Relaxed structures from a DFT study of amorphous Hf41Si11N48

They can include metastable forms and reference structures, such as a clean host or a free molecule. Learned potentials proposed many of the starting structures, and made any amorphous part.

A host's cell (Hf46N54Si12), relaxed in r2SCAN with forces of up to 0.12 eV/Å left:
112
Lattice="11.6428 -0.066 0.0391 -0.0658 11.625 0.025 0.0398 0.024 11.5305" pbc="T T T"
Si 6.972 0.897 0.029
N 11.315 4.153 0.065
N 4.114 9.859 0.055
N 4.814 6.185 0.204
N 8.745 3.747 0.415
N 8.175 6.583 0.445
N 10.279 1.338 0.616
N 8.122 9.99 0.737
Hf 10.054 5.516 0.905
N 1.937 2.01 0.984
Hf 4.104 4.315 0.977
Hf 0.343 8.021 1.155
Hf 0.428 0.69 1.535
N 7.668 1.016 1.629
Hf 1.049 3.955 1.644
N 2.466 8.204 1.582
N 6 8.9 1.642
N 0.562 6.059 1.898
Hf 8.47 8.325 1.915
N 4.71 0.408 1.951
Hf 9.293 2.508 2.04
Hf 5.769 6.921 2.091
N 6.048 4.549 2.171
Hf 3.686 9.963 2.171
Hf 6.043 2.207 2.439
N 1.983 11.154 2.449
N 10.461 8.006 2.539
Hf 6.779 10.784 2.473
Hf 3.11 1.609 2.709
N 2.847 4.37 2.892
N 9.812 4.697 2.902
Hf 2.534 6.58 2.854
N 7.52 6.98 3.318
Hf 7.79 4.911 3.367
N 8.378 9.732 3.59
N 7.9 2.766 3.699
N 4.484 6.787 3.653
Si 11.52 2.125 3.794
Hf 11.076 6.174 3.836
N 11.434 0.176 3.91
Hf 4.585 4.448 4.018
N 4.658 10.11 4.042
Si 1.319 11.114 4.03
N 4.704 2.329 4.142
Hf 10.369 9.405 4.211
N 6.729 0.312 4.337
N 1.423 6.612 4.553
N 2.511 0.608 4.697
N 0.933 9.578 4.769
Si 7.857 1.533 4.979
Hf 1.602 4.354 4.976
Hf 4.715 0.405 5.068
Hf 9.649 3.616 5.24
N 10.149 7.532 5.226
Hf 4.74 8.433 5.16
Hf 8.089 7.198 5.347
N 7.986 5.116 5.383
Si 1.889 8.11 5.364
Hf 7.749 10.467 5.488
N 11.292 4.847 5.711
N 3.639 4.781 5.817
Hf 10.402 0.732 6.013
N 6.727 8.62 5.987
N 9.848 10.241 6.139
Si 2.113 1.23 6.263
N 1.879 2.911 6.554
Si 4.601 6.004 6.757
N 0.792 0.343 6.916
N 3.741 1.023 6.934
Si 6.769 2.406 6.899
Hf 0.335 9.819 6.884
N 4.268 9.524 7.028
Hf 10.733 6.527 7.114
Hf 3.987 3.244 7.214
Hf 7.421 4.982 7.466
N 7.331 10.751 7.53
Hf 0.107 3.482 7.649
N 8.764 6.531 7.655
Si 9.043 2.833 7.867
Hf 3.077 8.072 8.009
Hf 6.104 9.131 7.993
N 10.738 8.419 8.156
Hf 9.195 9.941 8.242
Hf 3.6 11.107 8.336
N 0.096 5.333 8.446
N 1.793 9.848 8.474
Si 9.779 0.759 8.793
Hf 7.066 0.608 8.883
N 3.603 3.964 9.017
Hf 0.786 0.328 9.16
N 4.727 7.876 9.333
N 5.384 10.922 9.413
N 0.645 2.534 9.473
Hf 4.856 5.649 9.483
N 6.965 5.582 9.548
N 7.69 8.767 9.498
Hf 8.564 7.02 9.733
Hf 0.4 8.582 9.668
N 2.789 0.657 9.861
N 2.077 7.316 9.885
Hf 2.504 2.731 10.346
Hf 0.867 5.576 10.304
Hf 10.285 2.74 10.581
Si 5.524 2.674 10.873
N 11.051 6.979 11.038
Hf 6.443 9.728 11.082
Hf 3.603 7.934 11.207
Hf 4.364 0.267 11.263
Hf 9.398 11.327 11.264
Si 0.144 10.391 11.394
N 2.367 4.563 11.503
Hf 7.113 4.845 11.554

A host's cell (Hf46N54Si12), relaxed in r2SCAN with forces of up to 0.14 eV/Å left:
112
Lattice="11.7203 0.0527 0.2078 0.0506 11.385 0.2169 0.2094 0.2169 11.4832" pbc="T T T"
Hf 1.788 0.494 0.141
N 1.579 9.712 0.468
Hf 2.915 3.55 0.57
N 3.417 7.415 0.637
Hf 9.28 8.051 0.555
Hf 11.69 5.822 0.748
N 7.252 7.013 0.869
Hf 6.241 9.125 0.882
N 4.577 10.363 1.112
N 11.493 7.961 1.266
Si 7.565 1.582 1.429
N 8.184 3.347 1.371
Hf 5.051 6.15 1.369
N 3.636 1.523 1.534
Hf 1.965 8.12 1.807
Hf 11.335 10.184 1.77
N 1.183 0.135 2.236
Hf 10.227 3.421 2.171
N 3.764 4.669 2.309
N 1.559 3.073 2.421
Si 8.355 9.811 2.4
Si 9.393 0.521 2.538
N 5.444 7.935 2.558
Si 0.515 1.686 2.781
Hf 3.576 11 2.781
N 11.077 5.206 2.887
Hf 7.464 7.134 3.037
N 6.337 5.391 3.074
Hf 10.842 7.397 3.248
Hf 3.621 2.63 3.324
Hf 7.267 3.615 3.267
N 1.404 6.79 3.423
N 2.671 9.218 3.542
Hf 1.205 4.705 3.666
Hf 6.464 0.641 3.958
N 5.587 2.609 3.988
N 9.181 3.314 4.079
N 9.117 6.701 4.216
Hf 4.529 5.453 4.268
N 4.993 10.7 4.303
Hf 5.075 8.642 4.368
N 2.832 1.016 4.517
Si 2.125 7.885 4.609
Hf 1.245 10.848 4.67
Si 10.729 9.542 4.787
Hf 10.44 1.779 4.974
Hf 9.883 5.001 5.001
Si 8.795 10.99 4.964
N 3.154 3.986 5.145
N 3.708 7.211 5.218
N 6.81 7.878 5.184
N 11.831 3.972 5.548
Hf 8.851 7.924 5.832
N 5.668 5.139 5.932
Hf 1.793 2.228 5.957
N 0.385 0.699 6.08
N 5.83 0.939 6.133
Hf 5.268 2.914 6.145
Hf 4.159 11.118 6.338
Si 7.322 4.515 6.44
N 2.318 9.872 6.495
Hf 0.175 8.048 6.591
N 10.352 6.433 6.736
Hf 7.767 0.884 6.855
N 9.6 1.834 6.95
Hf 6.067 7.029 6.977
Hf 3.24 5.097 7.137
N 1.572 6.51 7.121
Hf 10.421 10.962 7.149
N 2.917 1.075 7.361
Hf 11.843 5.008 7.364
N 5.08 9.367 7.358
Hf 3.245 8.267 7.529
Hf 1.347 11.062 7.945
N 4.504 3.55 7.983
N 1.74 3.731 7.991
Hf 8.871 5.707 8.194
N 4.338 6.526 8.226
N 7.736 7.686 8.2
N 8.487 10.598 8.164
N 11.508 9.441 8.426
Si 10.119 2.174 8.54
N 10.493 3.869 8.796
N 11.297 0.952 8.861
Hf 3.194 2.294 9.041
Hf 9.453 8.915 9.023
Hf 6.581 9.854 8.957
Si 7.204 1.796 9.346
Hf 5.783 4.178 9.53
N 2.552 8.576 9.46
N 8.95 1.862 9.849
Hf 0.625 3.91 9.946
N 7.768 5.062 9.873
N 6.655 0.222 10.033
Si 10.614 6.75 10.116
N 3.602 0.404 10.197
Hf 3.379 6.686 10.31
Hf 0.604 8.872 10.298
Hf 7.019 7.053 10.387
N 5.546 8.751 10.41
Si 11.664 11.596 10.597
N 1.825 2.539 10.732
N 4.534 3.053 10.685
N 8.083 9.25 10.672
Hf 9.052 3.772 10.831
N 5.275 5.828 10.835
Hf 3.731 9.727 10.892
N 1.949 5.273 11.011
N 10.591 10.258 11.099
Hf 8.636 11.288 11.251
Hf 5.199 1.163 11.403
N 10.954 4.099 11.713

A host's cell (Hf46N54Si12), relaxed in r2SCAN with forces of up to 0.11 eV/Å left:
112
Lattice="11.5492 -0.1939 0.0282 -0.1965 11.2077 -0.1025 0.0288 -0.1042 11.6965" pbc="T T T"
Hf 11.235 10.525 0.448
Hf 7.075 2.803 0.561
Hf 10.275 4.392 0.63
N 4.15 6.914 0.554
N 7.002 7.045 0.551
N 9.661 9.036 0.878
Hf 3.591 0.581 1.104
Hf 11.226 7.535 1.09
N 9.918 0.666 1.234
N 1.274 1.176 1.244
N 3.84 9.685 1.248
N 5.732 1.227 1.274
Hf 4.143 3.671 1.295
N 2.255 4.557 1.259
N 6.776 10.016 1.435
N 1.727 7.766 1.513
Hf 5.439 8.282 1.666
N 9.65 6.054 1.882
Hf 7.632 5.805 2.154
Hf 8.753 10.469 2.205
Hf 2.978 6.302 2.258
Si 6.318 0.171 2.517
N 10.831 3.564 2.487
N 7.582 3.673 2.451
N 0.337 10.071 2.491
Hf 1.267 3.164 2.651
Si 1.369 0.356 2.768
N 3.641 2.359 2.764
Hf 2.512 9.302 2.791
N 4.793 5.048 2.952
N 7.736 0.744 3.335
N 6.652 7.324 3.258
N 3.919 7.922 3.486
Hf 9.101 2.462 3.603
Hf 10.565 5.389 3.697
N 5.015 11.052 3.703
Si 11.208 8.823 3.821
N 9.544 9.398 3.886
N 1.164 1.496 3.999
Hf 5.854 3.512 4.112
Hf 3.402 1.192 4.439
Hf 5.143 6.494 4.435
Si 1.684 5.027 4.516
Hf 8.146 7.939 4.526
N 9.948 4.017 5.119
Hf 4.622 9.49 5.132
N 7.698 2.781 5.151
Hf 1.262 7.527 5.201
N 7.176 9.558 5.232
Hf 6.742 0.703 5.294
N 10.072 1.042 5.27
N 5.09 2.102 5.541
N 6.001 4.943 5.555
Si 2.158 10.029 5.604
Hf 8.138 4.97 5.75
Hf 9.251 10.376 5.883
Hf 0.53 1.099 5.999
Si 10.275 7.268 6.024
N 2.518 1.854 6.327
N 4.848 7.726 6.401
Hf 9.172 2.309 6.695
Hf 11.229 4.859 6.686
Si 2.376 5.661 6.711
N 7.515 6.91 6.766
N 5.478 10.751 6.831
Si 5.539 2.387 7.236
Hf 6.654 8.856 7.15
Si 0.273 8.969 7.201
N 11.063 10.406 7.163
Hf 3.732 0.4 7.441
N 11.481 2.701 7.444
Hf 5.683 5.853 7.564
N 8.711 4.225 7.658
N 8.239 10.044 7.722
Hf 2.004 3.117 7.768
Hf 3.211 8.165 7.781
N 5.461 3.811 8.203
Hf 7.215 0.488 8.395
Hf 8.82 6.34 8.409
N 10.81 5.403 8.739
N 8.975 1.79 8.783
N 2.326 1.356 9.015
Si 3.33 5.667 8.974
Hf 9.778 9.817 8.984
Hf 10.431 3.422 9.223
Hf 7.345 3.538 9.247
N 7.021 5.731 9.306
Hf 1.249 10.495 9.272
N 2.898 4.094 9.58
Hf 0.126 7.368 9.603
Si 5.393 8.787 9.728
Hf 4.465 2.392 9.8
N 2.227 6.78 9.808
N 9.427 7.865 9.755
Si 3.962 10.671 9.851
N 6.546 1.716 10.195
N 11.242 0.09 10.32
N 8.202 10.493 10.399
Hf 1.513 1.783 10.906
N 0.196 3.419 10.89
N 2.481 10.655 10.931
Hf 9.372 1.079 10.955
Hf 5.718 6.059 10.961
N 8.859 3.373 11.098
Hf 1.609 4.988 11.074
N 0.535 8.829 11.055
Hf 6.494 -0.141 11.324
Hf 8.187 8.474 11.279
Hf 2.728 8.402 11.438
N 5.732 4.05 11.492
N 11.41 5.882 11.465
N 3.433 2.192 11.558

A host's cell (Hf46N54Si12), relaxed in r2SCAN with forces of up to 0.13 eV/Å left:
112
Lattice="11.8821 0.3028 0.5806 0.3067 11.5581 -0.1774 0.5912 -0.1857 11.6515" pbc="T T T"
Hf 1.017 3.899 0.026
N 2.839 5.603 0.224
N 3.331 2.651 0.346
Hf 3.043 9.655 0.515
N 9.591 1.343 0.554
N 7.455 3.458 0.593
Hf 11.621 0.761 0.825
N 4.261 11.299 0.849
N 0.645 2.048 1.13
N 9.309 5.31 1.245
N 7.669 10.249 1.298
Si 6.338 2.384 1.367
N 9.676 8.108 1.383
Hf 11.445 9.268 1.351
N 5.625 6.368 1.594
Hf 1.561 6.637 1.746
Hf 3.787 4.328 1.777
Hf 2.673 1.324 2.005
N 2.882 8.403 2.103
Hf 8.657 0.192 2.155
Hf 7.411 5.058 2.203
Hf 5.831 11.149 2.215
N 11.143 11.217 2.234
N 12.052 5.268 2.286
N 5.573 3.587 2.386
N 6.97 1.319 2.656
Hf 0.336 3.277 2.933
Hf 10.294 6.604 2.92
N 2.451 3.155 3.023
Hf 4.525 7.361 2.978
Hf 7.82 8.72 3.001
N 3.025 5.871 3.111
N 5.723 9.287 3.201
N 1.907 11.295 3.245
N 8.184 6.717 3.323
N 11.941 8.251 3.265
N 4.266 0.882 3.535
Hf 1.771 9.281 3.756
N 8.031 4.062 3.92
Hf 5.559 2.429 4.159
Hf 11.582 11.762 4.183
Si 9.049 10.705 4.437
N 10.986 2.215 4.542
N 0.43 4.323 4.705
Hf 2.496 4.6 4.689
Hf 8.762 2.479 4.918
N 10.343 6.59 5.03
Hf 3.116 0.129 5.088
N 3.221 9.343 5.158
Hf 8.412 5.729 5.25
Hf 5.348 9.349 5.259
Hf 10.506 8.681 5.399
Si 5.71 6.828 5.549
N 6.89 1.868 5.734
Si 5.067 4.589 5.657
N 12.086 10.121 5.703
Si 7.889 8.889 5.792
N 5.233 11.253 6.069
N 9.489 3.857 6.233
N 2.021 6.295 6.173
Hf 7.368 11.535 6.288
Hf 11.473 3.073 6.483
Si 3.319 2.398 6.556
Hf 11.836 6.218 6.637
N 1.962 3.508 6.743
Hf 2.945 8.003 6.991
Si 1.464 0.702 7.312
Si 11.927 10.858 7.327
Si 9.679 0.62 7.386
Hf 5.827 2.747 7.417
N 8.222 6.155 7.433
N 10.757 8.052 7.419
Hf 3.259 5.021 7.54
Hf 9.233 4.481 8.112
N 11.352 4.921 8.08
Hf 4.289 0.11 8.21
Hf 6.281 5.721 8.236
N 3.656 9.731 8.181
N 7.247 3.824 8.319
N 4.107 6.814 8.338
Hf 8.669 7.885 8.439
Hf 0.821 3.495 8.607
N 1.546 8.04 8.695
Si 10.628 2.07 8.997
Si 7.471 11.043 9.01
Hf 5.204 8.643 9.172
Hf 11.45 8.662 9.216
Hf 1.953 10.159 9.175
N 5.359 1.955 9.38
N 2.448 4.635 9.473
N 8.67 9.831 9.494
Si 1.99 1.185 9.619
N 6.776 7.301 9.636
N 5.838 10.606 9.581
N 9.405 3.163 9.84
N 9.959 7.327 10.124
Hf 7.324 2.925 10.229
Hf 4.186 3.49 10.156
Hf 2.615 6.7 10.15
Hf 9.597 0.12 10.409
N 7.572 0.739 10.407
N 5.86 4.612 10.431
N 4.23 8.014 10.854
Hf 5.409 0.724 11.099
N 11.85 4.355 11.128
N 10.954 9.99 11.092
Hf 5.606 6.377 11.321
N 1.01 7.029 11.446
Hf 9.228 8.936 11.446
N 1.857 10.027 11.38
Hf 11.018 6.283 11.592
Hf 10.077 3.248 11.791
